Relaxed structures from a DFT study of these cases:
- a single Mo adatom on β-Si3N4(10-10) with 4.5 NH2 and 4.5 NH per nm²
- a 2-atom Mo cluster on β-Si3N4(10-10) with 4.5 NH2 and 4.5 NH per nm²
- a 3-atom Mo cluster on β-Si3N4(10-10) with 4.5 NH2 and 4.5 NH per nm²
- a 4-atom Mo cluster on β-Si3N4(10-10) with 4.5 NH2 and 4.5 NH per nm²
- a 5-atom Mo cluster on β-Si3N4(10-10) with 4.5 NH2 and 4.5 NH per nm²
- a 6-atom Mo cluster on β-Si3N4(10-10) with 4.5 NH2 and 4.5 NH per nm²

They can include metastable forms and reference structures, such as a clean host or a free molecule. Learned potentials proposed many of the starting structures, and made any amorphous part.

A slab (H30Mo3N54Si36, net moment 2 μB), relaxed in r2SCAN+rVV10 with the first 48 atoms held:
123
Lattice="11.5584 0 0 -1.5723 11.451 0 0 0 27.6" pbc="T T F"
H 10.956 0.417 2
H 8.768 2.326 2
H 6.58 4.234 2
H 4.391 6.142 2
H 2.203 8.051 2
H 0.014 9.96 2
H 4.838 0.961 3.159
H 2.649 2.87 3.159
H 0.461 4.778 3.159
H 9.831 6.686 3.159
H 7.642 8.595 3.159
H 5.454 10.504 3.159
Si 10.872 0.317 3.477
Si 8.683 2.225 3.477
Si 6.495 4.134 3.477
Si 4.306 6.042 3.477
Si 2.118 7.951 3.477
Si -0.071 9.859 3.477
N 5.232 0.477 3.956
N 9.247 0.663 3.975
N 3.044 2.386 3.956
N 7.058 2.571 3.975
N 0.855 4.294 3.956
N 4.87 4.48 3.975
N 10.225 6.203 3.956
N 2.681 6.388 3.975
N 8.037 8.111 3.956
N 0.493 8.297 3.975
N 5.848 10.02 3.956
N 9.863 10.205 3.975
N 0.355 1.511 4.179
N 9.725 3.42 4.179
N 7.536 5.328 4.179
N 5.348 7.237 4.179
N 3.159 9.145 4.179
N 0.971 11.054 4.179
Si 1.998 1.186 4.629
Si -0.19 3.095 4.629
Si 9.18 5.004 4.629
Si 6.991 6.912 4.629
Si 4.803 8.82 4.629
Si 2.614 10.729 4.629
Si 6.138 1.516 4.997
Si 3.95 3.425 4.997
Si 1.761 5.333 4.997
Si -0.427 7.242 4.997
Si 8.943 9.15 4.997
Si 6.754 11.059 4.997
N 7.267 0.602 5.928
N 5.056 2.493 5.941
N 10.055 8.23 5.949
N 7.87 10.147 5.943
N 2.879 4.414 5.952
N 0.691 6.326 5.954
N 2.095 1.276 6.355
N -0.091 3.18 6.355
N 9.286 5.087 6.356
N 7.104 7 6.36
N 4.94 8.939 6.369
N 2.724 10.831 6.358
Si 3.215 0.36 7.308
Si 1.03 2.264 7.312
Si 10.405 4.169 7.314
Si 8.226 6.075 7.316
Si 6.038 7.986 7.315
Si 3.839 9.895 7.303
Si 7.384 0.765 7.635
Si 5.186 2.642 7.661
Si 3.004 4.549 7.682
Si 0.815 6.461 7.686
Si 10.184 8.367 7.677
Si 8.014 10.275 7.661
N 6.832 2.32 8.083
N 9.632 9.951 8.135
N 8.991 0.381 8.172
N 4.646 4.206 8.154
N 2.457 6.127 8.173
N 0.253 8.038 8.168
N 4.171 1.404 8.289
N 1.967 3.326 8.28
N -0.238 5.25 8.282
N 9.113 7.176 8.29
N 2.931 8.869 8.345
N 6.944 9.076 8.319
N 4.747 11.005 8.306
N 0.135 1.246 8.394
N 9.513 3.147 8.397
N 7.34 5.054 8.401
N 5.142 6.949 8.367
N 0.753 10.791 8.38
H 5.643 0.043 8.9
Si 10.064 1.574 8.895
Si 7.865 3.468 8.864
Si 5.696 5.387 8.868
Si 3.521 7.327 8.854
Si 1.316 9.218 8.871
Si -0.874 11.116 8.875
H 7.357 8.579 9.112
H 3.89 1.49 9.257
H 1.847 3.254 9.28
H -0.235 5.074 9.277
H 9.236 6.909 9.258
Mo 5.955 10.433 10.143
N 7.537 3.209 10.523
N 9.964 1.301 10.565
N 5.466 5.283 10.575
N 3.482 7.245 10.606
N 1.33 8.986 10.572
N -0.929 10.795 10.56
H 7.344 2.24 10.786
H 5.778 4.375 10.917
H 3.737 6.305 10.919
H 9.132 0.863 10.979
H 2.563 7.532 10.953
H 0.435 9.177 11.008
H 9.706 10.911 10.963
H 6.015 5.977 11.088
H 2.062 9.502 11.063
H -0.262 11.298 11.132
H 10.472 1.86 11.233
H 8.124 3.637 11.226
Mo 5.159 8.525 11.438
Mo 4.88 10.563 12.073

A slab (H30Mo3N54Si36, net moment 2 μB), relaxed in r2SCAN+rVV10 with the first 48 atoms held:
123
Lattice="11.5584 0 0 -1.5723 11.451 0 0 0 27.6" pbc="T T F"
H 10.956 0.417 2
H 8.768 2.326 2
H 6.58 4.234 2
H 4.391 6.142 2
H 2.203 8.051 2
H 0.014 9.96 2
H 4.838 0.961 3.159
H 2.649 2.87 3.159
H 0.461 4.778 3.159
H 9.831 6.686 3.159
H 7.642 8.595 3.159
H 5.454 10.504 3.159
Si 10.872 0.317 3.477
Si 8.683 2.225 3.477
Si 6.495 4.134 3.477
Si 4.306 6.042 3.477
Si 2.118 7.951 3.477
Si -0.071 9.859 3.477
N 5.232 0.477 3.956
N 9.247 0.663 3.975
N 3.044 2.386 3.956
N 7.058 2.571 3.975
N 0.855 4.294 3.956
N 4.87 4.48 3.975
N 10.225 6.203 3.956
N 2.681 6.388 3.975
N 8.037 8.111 3.956
N 0.493 8.297 3.975
N 5.848 10.02 3.956
N 9.863 10.205 3.975
N 0.355 1.511 4.179
N 9.725 3.42 4.179
N 7.536 5.328 4.179
N 5.348 7.237 4.179
N 3.159 9.145 4.179
N 0.971 11.054 4.179
Si 1.998 1.186 4.629
Si -0.19 3.095 4.629
Si 9.18 5.004 4.629
Si 6.991 6.912 4.629
Si 4.803 8.82 4.629
Si 2.614 10.729 4.629
Si 6.138 1.516 4.997
Si 3.95 3.425 4.997
Si 1.761 5.333 4.997
Si -0.427 7.242 4.997
Si 8.943 9.15 4.997
Si 6.754 11.059 4.997
N 7.257 0.603 5.926
N 5.062 2.497 5.939
N 2.875 4.407 5.948
N 7.869 10.132 5.943
N 0.69 6.319 5.952
N 10.061 8.234 5.954
N 2.108 1.305 6.372
N -0.11 3.181 6.363
N 9.268 5.085 6.358
N 7.094 7.005 6.353
N 4.911 8.912 6.351
N 2.739 10.867 6.364
Si 3.228 0.373 7.318
Si 1.016 2.279 7.321
Si 10.378 4.168 7.326
Si 8.205 6.079 7.312
Si 6.026 7.987 7.306
Si 3.824 9.887 7.283
Si 7.404 0.75 7.639
Si 5.227 2.668 7.651
Si 3.01 4.55 7.674
Si 0.817 6.448 7.683
Si 10.19 8.358 7.685
Si 8.009 10.265 7.664
N 9.035 0.4 8.083
N 6.855 2.322 8.084
N 4.65 4.214 8.126
N 2.457 6.111 8.169
N 0.266 8.022 8.166
N 9.636 9.938 8.18
N 1.997 3.301 8.305
N -0.222 5.224 8.284
N 9.126 7.159 8.28
N 2.915 8.881 8.338
N 6.926 9.084 8.289
N 4.779 10.953 8.271
N 0.113 1.273 8.416
N 4.192 1.426 8.375
N 9.481 3.17 8.433
N 7.302 5.083 8.393
N 5.117 6.982 8.374
N 0.738 10.807 8.364
Si 10.019 1.592 8.858
H 3.51 1.937 8.945
Si 7.827 3.513 8.946
Si 5.663 5.417 8.867
Si 3.481 7.332 8.872
Si 1.29 9.237 8.869
H 5.354 10.363 8.882
Si -0.892 11.151 8.876
H 1.63 3.475 9.231
H 7.104 8.767 9.234
H -0.394 5.205 9.279
H 9.135 6.972 9.273
Mo 5.45 0.519 10.152
N 5.32 5.33 10.548
N 9.732 1.338 10.588
N 7.568 3.379 10.599
N 3.238 7.326 10.569
N 1.047 9.184 10.566
N -1.079 11.121 10.594
H 5.503 4.416 10.949
H 10.516 0.815 10.996
H 3.588 6.487 11.018
H 1.382 8.315 10.97
H -0.839 10.214 10.984
Mo 7.83 0.201 11.146
H 1.111 0.337 11.052
H 9.554 2.214 11.079
H 7.795 4.223 11.118
H 5.751 6.036 11.132
H 3.595 8.146 11.05
H 1.501 9.948 11.067
H 4.661 10.548 11.068
Mo 6.584 1.812 11.676

A slab (H30Mo3N54Si36), relaxed in PBEsol with the first 48 atoms held:
123
Lattice="11.5584 0 0 -1.5723 11.451 0 0 0 27.6" pbc="T T F"
H 10.956 0.417 2
H 8.768 2.326 2
H 6.58 4.234 2
H 4.391 6.142 2
H 2.203 8.051 2
H 0.014 9.96 2
H 4.838 0.961 3.159
H 2.649 2.87 3.159
H 0.461 4.778 3.159
H 9.831 6.686 3.159
H 7.642 8.595 3.159
H 5.454 10.504 3.159
Si 10.872 0.317 3.477
Si 8.683 2.225 3.477
Si 6.495 4.134 3.477
Si 4.306 6.042 3.477
Si 2.118 7.951 3.477
Si -0.071 9.859 3.477
N 5.232 0.477 3.956
N 9.247 0.663 3.975
N 3.044 2.386 3.956
N 7.058 2.571 3.975
N 0.855 4.294 3.956
N 4.87 4.48 3.975
N 10.225 6.203 3.956
N 2.681 6.388 3.975
N 8.037 8.111 3.956
N 0.493 8.297 3.975
N 5.848 10.02 3.956
N 9.863 10.205 3.975
N 0.355 1.511 4.179
N 9.725 3.42 4.179
N 7.536 5.328 4.179
N 5.348 7.237 4.179
N 3.159 9.145 4.179
N 0.971 11.054 4.179
Si 1.998 1.186 4.629
Si -0.19 3.095 4.629
Si 9.18 5.004 4.629
Si 6.991 6.912 4.629
Si 4.803 8.82 4.629
Si 2.614 10.729 4.629
Si 6.138 1.516 4.997
Si 3.95 3.425 4.997
Si 1.761 5.333 4.997
Si -0.427 7.242 4.997
Si 8.943 9.15 4.997
Si 6.754 11.059 4.997
N 0.682 6.311 5.944
N 10.063 8.231 5.908
N 7.86 10.133 5.937
N 7.254 0.6 5.958
N 5.074 2.519 5.969
N 2.887 4.423 5.965
N 2.091 1.258 6.376
N -0.071 3.177 6.372
N 9.319 5.123 6.367
N 7.138 7.056 6.365
N 4.915 8.934 6.36
N 2.706 10.819 6.372
Si 3.23 0.37 7.35
Si 1.052 2.271 7.349
Si 10.439 4.193 7.325
Si 8.253 6.131 7.316
Si 6.058 8.039 7.321
Si 3.853 9.925 7.33
Si 10.267 8.401 7.596
Si 8.003 10.303 7.646
Si 7.393 0.747 7.688
Si 5.215 2.669 7.711
Si 3.032 4.569 7.705
Si 0.849 6.474 7.663
N 0.33 8.082 8.049
N 9.675 9.972 8.001
N 9.044 0.419 8.146
N 6.859 2.323 8.196
N 4.676 4.253 8.237
N 2.471 6.154 8.164
N 4.158 1.453 8.313
N 1.966 3.364 8.314
N -0.236 5.301 8.31
N 9.232 7.193 8.333
N 7.02 9.068 8.331
N 4.794 10.977 8.307
N 9.549 3.182 8.427
N 7.358 5.088 8.361
N 5.136 7.014 8.363
N 2.969 8.928 8.449
N 0.167 1.263 8.493
N 0.776 10.822 8.507
Si 10.063 1.6 8.902
Si 7.901 3.531 8.893
Si 5.754 5.486 8.888
H 9.853 6.564 8.889
Si 3.517 7.338 8.889
Si 1.321 9.211 8.915
Si -0.896 11.099 8.897
H 4.246 1.199 9.296
H 2.119 3.064 9.277
H -0.075 5.009 9.277
H 6.662 9.171 9.324
H 4.84 10.747 9.303
Mo 8.822 8.498 10.124
N -1.417 10.628 10.522
N 9.833 1.354 10.595
N 7.661 3.542 10.602
N 5.808 5.621 10.647
N 3.464 7.069 10.601
N 1.051 8.817 10.555
H 0.154 8.339 10.809
H 9.163 0.656 10.922
H 2.501 7.161 10.948
H 6.212 4.756 11.047
H 4.84 5.81 10.984
H 9.611 11.395 10.971
H 7.786 2.658 11.094
H 8.185 4.297 11.083
H 4.035 7.766 11.105
H -0.691 10.257 11.141
H 10.013 2.085 11.279
Mo 7.002 7.455 11.306
H 1.5 9.285 11.34
Mo 9.048 7.2 11.88

A slab (H30Mo3N54Si36, net moment 2 μB), relaxed in rev-vdW-DF2 with the first 48 atoms held:
123
Lattice="11.5584 0 0 -1.5723 11.451 0 0 0 27.6" pbc="T T F"
H 10.956 0.417 2
H 8.768 2.326 2
H 6.58 4.234 2
H 4.391 6.142 2
H 2.203 8.051 2
H 0.014 9.96 2
H 4.838 0.961 3.159
H 2.649 2.87 3.159
H 0.461 4.778 3.159
H 9.831 6.686 3.159
H 7.642 8.595 3.159
H 5.454 10.504 3.159
Si 10.872 0.317 3.477
Si 8.683 2.225 3.477
Si 6.495 4.134 3.477
Si 4.306 6.042 3.477
Si 2.118 7.951 3.477
Si -0.071 9.859 3.477
N 5.232 0.477 3.956
N 9.247 0.663 3.975
N 3.044 2.386 3.956
N 7.058 2.571 3.975
N 0.855 4.294 3.956
N 4.87 4.48 3.975
N 10.225 6.203 3.956
N 2.681 6.388 3.975
N 8.037 8.111 3.956
N 0.493 8.297 3.975
N 5.848 10.02 3.956
N 9.863 10.205 3.975
N 0.355 1.511 4.179
N 9.725 3.42 4.179
N 7.536 5.328 4.179
N 5.348 7.237 4.179
N 3.159 9.145 4.179
N 0.971 11.054 4.179
Si 1.998 1.186 4.629
Si -0.19 3.095 4.629
Si 9.18 5.004 4.629
Si 6.991 6.912 4.629
Si 4.803 8.82 4.629
Si 2.614 10.729 4.629
Si 6.138 1.516 4.997
Si 3.95 3.425 4.997
Si 1.761 5.333 4.997
Si -0.427 7.242 4.997
Si 8.943 9.15 4.997
Si 6.754 11.059 4.997
N 7.255 0.602 5.958
N 5.07 2.519 5.969
N 2.886 4.42 5.969
N 0.686 6.316 5.955
N 10.065 8.243 5.952
N 7.88 10.149 5.96
N 2.107 1.271 6.372
N -0.075 3.187 6.369
N 9.286 5.077 6.355
N 7.089 6.994 6.356
N 4.909 8.916 6.362
N 2.723 10.821 6.371
Si 3.242 0.373 7.339
Si 1.057 2.283 7.335
Si 10.427 4.193 7.329
Si 8.234 6.088 7.302
Si 6.044 8.01 7.315
Si 3.854 9.915 7.333
Si 7.385 0.734 7.692
Si 5.206 2.662 7.712
Si 3.026 4.566 7.711
Si 0.824 6.465 7.687
Si 10.197 8.352 7.684
Si 7.99 10.267 7.695
N 0.285 8.054 8.138
N 9.03 0.404 8.175
N 6.851 2.314 8.178
N 4.672 4.249 8.239
N 2.465 6.15 8.169
N 9.629 9.922 8.239
N 4.163 1.441 8.322
N 1.984 3.345 8.312
N -0.218 5.26 8.309
N 9.154 7.145 8.271
N 6.937 9.076 8.317
N 4.768 10.981 8.335
N 0.154 1.259 8.442
N 9.537 3.178 8.438
N 7.352 5.069 8.397
N 5.143 6.999 8.401
N 2.967 8.905 8.445
N 0.779 10.801 8.455
Si 10.063 1.595 8.889
Si 7.887 3.505 8.892
Si 5.748 5.463 8.905
Si 3.515 7.318 8.893
Si 1.323 9.204 8.907
Si -0.854 11.139 8.909
H 5.098 10.54 9.194
H 4.371 1.096 9.258
H 2.028 3.131 9.306
H -0.416 5.261 9.309
H 9.097 7.01 9.3
H 7.157 8.703 9.28
N 9.917 1.379 10.611
N 7.62 3.414 10.608
N 3.452 7.044 10.616
N 1.141 8.894 10.59
N 5.84 5.591 10.675
N -1.093 10.917 10.659
Mo 9.075 8.97 10.839
H 11.504 0.261 11.044
H 9.225 0.719 10.967
H 7.601 2.486 11.024
H 4.889 5.787 11.036
H 2.49 7.101 10.962
H 0.244 8.528 10.951
H 6.207 4.709 11.064
H 9.996 2.187 11.225
H 8.174 4.053 11.191
H 3.996 7.731 11.152
H -0.234 10.754 11.186
H 1.683 9.373 11.307
Mo 7.165 7.344 11.486
Mo 9.253 7.183 12.058

A slab (H30Mo3N54Si36), relaxed in PBEsol with the first 48 atoms held:
123
Lattice="11.5584 0 0 -1.5723 11.451 0 0 0 27.6" pbc="T T F"
H 10.956 0.417 2
H 8.768 2.326 2
H 6.58 4.234 2
H 4.391 6.142 2
H 2.203 8.051 2
H 0.014 9.96 2
H 4.838 0.961 3.159
H 2.649 2.87 3.159
H 0.461 4.778 3.159
H 9.831 6.686 3.159
H 7.642 8.595 3.159
H 5.454 10.504 3.159
Si 10.872 0.317 3.477
Si 8.683 2.225 3.477
Si 6.495 4.134 3.477
Si 4.306 6.042 3.477
Si 2.118 7.951 3.477
Si -0.071 9.859 3.477
N 5.232 0.477 3.956
N 9.247 0.663 3.975
N 3.044 2.386 3.956
N 7.058 2.571 3.975
N 0.855 4.294 3.956
N 4.87 4.48 3.975
N 10.225 6.203 3.956
N 2.681 6.388 3.975
N 8.037 8.111 3.956
N 0.493 8.297 3.975
N 5.848 10.02 3.956
N 9.863 10.205 3.975
N 0.355 1.511 4.179
N 9.725 3.42 4.179
N 7.536 5.328 4.179
N 5.348 7.237 4.179
N 3.159 9.145 4.179
N 0.971 11.054 4.179
Si 1.998 1.186 4.629
Si -0.19 3.095 4.629
Si 9.18 5.004 4.629
Si 6.991 6.912 4.629
Si 4.803 8.82 4.629
Si 2.614 10.729 4.629
Si 6.138 1.516 4.997
Si 3.95 3.425 4.997
Si 1.761 5.333 4.997
Si -0.427 7.242 4.997
Si 8.943 9.15 4.997
Si 6.754 11.059 4.997
N 2.873 4.407 5.938
N 0.678 6.314 5.95
N 7.268 0.61 5.971
N 5.065 2.502 5.953
N 10.06 8.236 5.956
N 7.878 10.158 5.971
N 2.142 1.28 6.351
N -0.058 3.223 6.353
N 9.289 5.12 6.353
N 7.093 7.008 6.366
N 4.908 8.899 6.369
N 2.739 10.812 6.365
Si 3.252 0.353 7.318
Si 1.063 2.281 7.259
Si 10.423 4.215 7.305
Si 8.227 6.104 7.324
Si 6.04 8.001 7.34
Si 3.86 9.903 7.336
Si 7.4 0.746 7.714
Si 5.205 2.653 7.678
Si 3.017 4.575 7.658
Si 0.825 6.454 7.68
Si 10.2 8.367 7.689
Si 8.014 10.293 7.715
N 4.649 4.237 8.114
N 2.493 6.162 8.054
N 6.822 2.32 8.196
N 0.284 8.032 8.163
N 9.656 9.944 8.188
N 9.043 0.427 8.262
N 0.171 1.251 8.322
N 4.121 1.467 8.312
N 9.477 3.176 8.302
N 2.028 3.286 8.333
N -0.156 5.193 8.32
N 9.169 7.147 8.308
N 6.957 9.081 8.312
N 4.762 10.992 8.312
N 7.327 5.096 8.425
N 0.78 10.796 8.404
N 5.154 6.991 8.469
N 2.962 8.895 8.451
H 2.752 2.616 8.71
Si 10.124 1.672 8.855
Si 7.882 3.513 8.873
Si 5.683 5.387 8.903
Si 3.495 7.301 8.88
Si 1.308 9.223 8.898
Si -0.86 11.144 8.886
H 4.237 1.201 9.294
H 9.277 6.889 9.291
H 7.049 8.822 9.293
H 4.869 10.721 9.288
H -0.311 5.246 9.37
Mo 0.825 3.332 10.183
N 10.453 2.026 10.547
N 7.905 3.276 10.591
N 5.456 5.07 10.568
N 3.174 7.015 10.607
N 1.148 9.046 10.607
N -1.119 11.146 10.588
H 4.612 4.565 10.899
H 9.614 2.422 11
H 6.97 3.17 10.992
H 2.81 7.885 11.037
H 0.506 8.33 10.967
H 1.05 0.385 11.088
H 10.797 1.196 11.053
H 8.373 4.036 11.098
H 4.011 6.664 11.093
H -1.13 10.246 11.067
Mo 1.539 5.458 11.2
H 1.189 9.866 11.211
H 6.023 5.452 11.321
Mo 2.151 3.544 11.907

A slab (H30Mo3N54Si36), relaxed in rev-vdW-DF2 with the first 48 atoms held:
123
Lattice="11.5584 0 0 -1.5723 11.451 0 0 0 27.6" pbc="T T F"
H 10.956 0.417 2
H 8.768 2.326 2
H 6.58 4.234 2
H 4.391 6.142 2
H 2.203 8.051 2
H 0.014 9.96 2
H 4.838 0.961 3.159
H 2.649 2.87 3.159
H 0.461 4.778 3.159
H 9.831 6.686 3.159
H 7.642 8.595 3.159
H 5.454 10.504 3.159
Si 10.872 0.317 3.477
Si 8.683 2.225 3.477
Si 6.495 4.134 3.477
Si 4.306 6.042 3.477
Si 2.118 7.951 3.477
Si -0.071 9.859 3.477
N 5.232 0.477 3.956
N 9.247 0.663 3.975
N 3.044 2.386 3.956
N 7.058 2.571 3.975
N 0.855 4.294 3.956
N 4.87 4.48 3.975
N 10.225 6.203 3.956
N 2.681 6.388 3.975
N 8.037 8.111 3.956
N 0.493 8.297 3.975
N 5.848 10.02 3.956
N 9.863 10.205 3.975
N 0.355 1.511 4.179
N 9.725 3.42 4.179
N 7.536 5.328 4.179
N 5.348 7.237 4.179
N 3.159 9.145 4.179
N 0.971 11.054 4.179
Si 1.998 1.186 4.629
Si -0.19 3.095 4.629
Si 9.18 5.004 4.629
Si 6.991 6.912 4.629
Si 4.803 8.82 4.629
Si 2.614 10.729 4.629
Si 6.138 1.516 4.997
Si 3.95 3.425 4.997
Si 1.761 5.333 4.997
Si -0.427 7.242 4.997
Si 8.943 9.15 4.997
Si 6.754 11.059 4.997
N 2.872 4.407 5.944
N 7.266 0.607 5.975
N 5.064 2.501 5.956
N 0.68 6.314 5.951
N 10.058 8.231 5.959
N 7.875 10.154 5.974
N 2.136 1.279 6.357
N -0.06 3.22 6.361
N 9.281 5.113 6.357
N 7.088 7.003 6.37
N 4.902 8.897 6.373
N 2.731 10.808 6.369
Si 3.248 0.352 7.327
Si 1.06 2.279 7.276
Si 10.416 4.211 7.313
Si 8.222 6.1 7.332
Si 6.034 7.997 7.346
Si 3.854 9.9 7.344
Si 7.4 0.747 7.721
Si 5.206 2.655 7.684
Si 3.019 4.58 7.668
Si 0.829 6.463 7.681
Si 10.2 8.368 7.693
Si 8.012 10.293 7.721
N 4.651 4.24 8.13
N 2.491 6.165 8.075
N 6.827 2.324 8.195
N 0.286 8.038 8.171
N 9.657 9.946 8.183
N 9.045 0.429 8.272
N 0.171 1.252 8.349
N 4.129 1.462 8.317
N 9.487 3.182 8.34
N -0.165 5.207 8.319
N 9.17 7.145 8.311
N 6.957 9.078 8.316
N 4.763 10.99 8.318
N 2.02 3.295 8.351
N 7.332 5.096 8.446
N 0.78 10.802 8.426
N 5.153 6.992 8.481
N 2.962 8.899 8.472
H 2.729 2.636 8.753
Si 10.123 1.668 8.888
Si 7.881 3.511 8.894
Si 5.688 5.39 8.923
Si 3.497 7.306 8.906
Si 1.308 9.227 8.921
Si -0.865 11.139 8.899
H 4.231 1.209 9.304
H -0.4 5.301 9.333
H 9.198 6.953 9.314
H 6.98 8.877 9.315
H 4.822 10.759 9.309
Mo 0.867 3.333 10.282
N 10.45 2.006 10.59
N 7.867 3.242 10.609
N 5.468 5.097 10.594
N 3.201 7.016 10.642
N 1.142 9.038 10.628
N -1.151 11.079 10.6
H 4.674 4.538 10.946
H 6.943 3.051 10.997
H 0.484 8.343 10.996
H -1.238 10.158 11.027
H 10.779 1.176 11.098
H 9.63 2.408 11.058
H 4.046 6.664 11.108
H 2.859 7.879 11.09
H 1.032 0.242 11.163
H 8.293 3.991 11.164
H 1.221 9.846 11.244
Mo 1.555 5.434 11.315
H 6.083 5.427 11.332
Mo 2.209 3.494 12.004

A slab (H30Mo4N54Si36), relaxed in r2SCAN+rVV10 with the first 48 atoms held:
124
Lattice="11.5584 0 0 -1.5723 11.451 0 0 0 27.6" pbc="T T F"
H 10.956 0.417 2
H 8.768 2.326 2
H 6.58 4.234 2
H 4.391 6.142 2
H 2.203 8.051 2
H 0.014 9.96 2
H 4.838 0.961 3.159
H 2.649 2.87 3.159
H 0.461 4.778 3.159
H 9.831 6.686 3.159
H 7.642 8.595 3.159
H 5.454 10.504 3.159
Si 10.872 0.317 3.477
Si 8.683 2.225 3.477
Si 6.495 4.134 3.477
Si 4.306 6.042 3.477
Si 2.118 7.951 3.477
Si -0.071 9.859 3.477
N 5.232 0.477 3.956
N 9.247 0.663 3.975
N 3.044 2.386 3.956
N 7.058 2.571 3.975
N 0.855 4.294 3.956
N 4.87 4.48 3.975
N 10.225 6.203 3.956
N 2.681 6.388 3.975
N 8.037 8.111 3.956
N 0.493 8.297 3.975
N 5.848 10.02 3.956
N 9.863 10.205 3.975
N 0.355 1.511 4.179
N 9.725 3.42 4.179
N 7.536 5.328 4.179
N 5.348 7.237 4.179
N 3.159 9.145 4.179
N 0.971 11.054 4.179
Si 1.998 1.186 4.629
Si -0.19 3.095 4.629
Si 9.18 5.004 4.629
Si 6.991 6.912 4.629
Si 4.803 8.82 4.629
Si 2.614 10.729 4.629
Si 6.138 1.516 4.997
Si 3.95 3.425 4.997
Si 1.761 5.333 4.997
Si -0.427 7.242 4.997
Si 8.943 9.15 4.997
Si 6.754 11.059 4.997
N 2.87 4.407 5.939
N 0.692 6.329 5.92
N 10.056 8.223 5.935
N 7.866 10.133 5.947
N 7.257 0.603 5.959
N 5.07 2.51 5.956
N 2.11 1.27 6.359
N -0.073 3.182 6.357
N 9.312 5.132 6.367
N 7.092 7.012 6.36
N 4.894 8.907 6.361
N 2.709 10.807 6.363
Si 3.227 0.358 7.321
Si 1.047 2.258 7.311
Si 10.406 4.165 7.292
Si 8.212 6.09 7.309
Si 6.022 7.998 7.317
Si 3.839 9.902 7.323
Si 0.86 6.489 7.624
Si 10.206 8.386 7.647
Si 7.389 0.745 7.694
Si 5.205 2.649 7.69
Si 3.016 4.552 7.657
Si 7.998 10.271 7.674
N 2.474 6.142 8.078
N 0.303 8.068 8.052
N 9.644 9.938 8.116
N 9.029 0.389 8.169
N 6.84 2.323 8.204
N 4.636 4.229 8.15
N 4.138 1.445 8.289
N 9.5 3.145 8.343
N 1.939 3.363 8.293
N -0.148 5.212 8.277
N 9.195 7.127 8.32
N 6.987 9.032 8.288
N 4.769 10.974 8.284
N 0.147 1.247 8.386
N 7.298 5.074 8.358
N 5.128 6.993 8.408
N 2.949 8.891 8.432
N 0.75 10.802 8.419
H 0.486 4.59 8.799
Si 10.064 1.594 8.868
Si 7.901 3.542 8.895
Si 5.68 5.411 8.877
Si 3.49 7.295 8.869
Si 1.303 9.227 8.867
Si -0.905 11.124 8.871
H 8.632 7.501 9.092
H 2.157 3.028 9.222
H 4.247 1.184 9.259
H 6.83 9.001 9.288
H 4.753 10.814 9.282
Mo 10.422 6.081 10.065
N 3.248 6.983 10.528
N -1.198 10.933 10.538
N 9.834 1.584 10.571
N 5.625 5.159 10.572
N 1.111 9.097 10.633
N 7.831 3.532 10.656
H 2.389 6.525 10.843
H 10.097 10.027 10.94
H 10.1 0.715 11.017
H 10.314 2.362 11.03
H 8.181 2.632 10.996
H 6.867 3.704 10.955
H 4.702 5.253 10.976
H 1.987 8.769 11.037
H 0.874 10.002 11.029
H 6.294 5.715 11.113
H 0.711 0.126 11.239
H 3.831 7.32 11.277
Mo 9.227 5.117 11.639
Mo -0.342 7.457 11.618
Mo 9.127 7.253 12.377
